Relaxed crystal structures

TaPt (P4/mmm), relaxed in r2SCAN:
{"group": "P4/mmm", "cell": {"a": 2.803, "c": 4.104}, "sites": [["Ta", "1a", 0, 0, 0], ["Pt", "1d", 0.5, 0.5, 0.5]]}

TaPt (Pmma), relaxed in r2SCAN:
{"group": "Pmma", "cell": {"a": 4.659, "b": 2.784, "c": 5.005}, "sites": [["Pt", "2f", 0.25, 0.5, 0.8241], ["Ta", "2e", 0.25, 0, 0.3185]]}
